Relaxed structures: Si/Si0.71875Ge0.15625Sn0.125 on Si(001)

Each layer is strained to the substrate's lattice, and an alloy is one quasirandom cell.

Bulk Si0.71875Ge0.15625Sn0.125, strained in its (001) plane (5 Ge, 23 Si and 4 Sn atoms), relaxed in r2SCAN+rVV10:
32
Lattice="7.682 0 0 0 7.682 0 0 0 11.4569" pbc="T T T"
Ge 3.932 3.795 0.582
Si 7.595 3.798 0.573
Si 0.037 0.052 0.663
Si 3.798 0.056 0.667
Ge 5.766 0.096 2.035
Si 5.798 3.732 2.04
Si 1.911 0.13 2.065
Sn 1.891 3.74 2.094
Si 5.801 1.934 3.543
Si 1.884 1.808 3.644
Sn 5.779 5.731 3.595
Sn 1.91 5.889 3.694
Si 0.002 1.897 5.009
Ge 3.844 1.902 4.955
Si 3.869 5.771 5.228
Si 7.658 5.769 5.28
Ge 3.841 0.045 6.526
Si 0.004 0.062 6.501
Si 0.022 3.768 6.487
Ge 3.816 3.79 6.505
Si 5.796 0.145 7.826
Si 5.789 3.702 7.834
Si 1.888 0.02 7.932
Si 1.89 3.816 7.938
Si 1.909 1.917 9.312
Si 5.771 1.901 9.297
Si 1.902 5.761 9.32
Sn 5.772 5.786 9.276
Si 3.849 1.881 10.638
Si 7.672 1.904 10.666
Si 0.093 5.782 10.809
Si 3.741 5.805 10.777

A superlattice of the two layers (8 Ge, 81 Si and 7 Sn atoms), relaxed in r2SCAN:
96
Lattice="7.682 0 0 0 7.682 0 0 0 33.4813" pbc="T T T"
Si 3.883 0.023 0.744
Si 7.642 0.046 0.727
Si 3.845 3.805 0.705
Si 7.68 3.784 0.677
Si 1.918 0.028 2.043
Si 1.915 3.803 2.046
Si 5.766 0.028 2.118
Si 5.768 3.808 2.054
Si 1.921 1.916 3.433
Si 5.767 5.746 3.403
Si 1.915 5.758 3.373
Si 5.762 1.933 3.46
Si 3.835 5.755 4.744
Si 0.006 1.922 4.79
Si 3.835 1.923 4.789
Si 0.007 5.755 4.755
Si 0.005 3.847 6.126
Si 3.836 3.849 6.122
Si 0.001 7.672 6.122
Si 3.839 7.67 6.118
Si 1.921 3.845 7.475
Si 5.76 3.844 7.472
Si 1.921 7.677 7.476
Si 5.76 7.676 7.474
Si 1.92 1.925 8.823
Si 5.76 1.921 8.827
Si 1.92 5.756 8.826
Si 5.76 5.759 8.829
Si 0.003 1.927 10.182
Si 3.836 1.925 10.183
Si 0.003 5.755 10.175
Si 3.836 5.757 10.176
Si 3.84 3.848 11.542
Si 7.68 3.848 11.546
Si 0.012 7.676 11.515
Si 3.826 7.676 11.521
Si 5.763 7.675 12.833
Si 1.921 3.854 12.901
Si 5.757 3.853 12.903
Si 1.916 7.671 12.895
Si 1.917 1.92 14.231
Si 5.76 1.887 14.192
Si 5.757 5.803 14.235
Si 1.918 5.764 14.284
Si 3.856 1.877 15.548
Si 7.661 1.9 15.556
Si 3.862 5.811 15.623
Si 7.654 5.789 15.621
Ge 3.962 3.81 16.91
Si 7.563 3.815 16.881
Si 0.014 0.036 16.981
Si 3.824 0.041 17.003
Si 1.907 0.101 18.359
Ge 5.772 0.103 18.381
Si 5.803 3.725 18.382
Sn 1.885 3.776 18.373
Si 1.881 1.817 19.905
Si 5.805 1.936 19.88
Sn 5.783 5.73 19.918
Sn 1.908 5.889 20.017
Si 0.019 1.898 21.31
Ge 3.828 1.904 21.251
Si 3.871 5.769 21.54
Si 7.658 5.769 21.596
Ge 3.837 0.048 22.826
Si 0.01 0.066 22.802
Si 0.028 3.766 22.789
Ge 3.812 3.788 22.808
Si 5.798 0.15 24.119
Si 5.791 3.701 24.128
Si 1.888 0.02 24.23
Si 1.889 3.818 24.238
Si 1.908 1.918 25.6
Si 5.774 1.904 25.589
Si 1.9 5.763 25.611
Sn 5.776 5.788 25.57
Si 3.847 1.883 26.915
Si 7.675 1.906 26.955
Si 0.099 5.782 27.104
Si 3.737 5.806 27.062
Ge 3.92 3.793 28.315
Si 7.604 3.795 28.321
Si 0.045 0.057 28.407
Si 3.793 0.062 28.395
Si 1.92 0.147 29.806
Ge 5.76 0.097 29.751
Si 5.789 3.731 29.759
Sn 1.895 3.724 29.852
Si 5.791 1.933 31.251
Sn 5.767 5.732 31.299
Si 1.898 1.8 31.421
Sn 1.926 5.898 31.412
Ge 3.884 1.895 32.725
Si 7.647 1.888 32.727
Si 3.879 5.772 32.957
Si 7.653 5.778 32.957
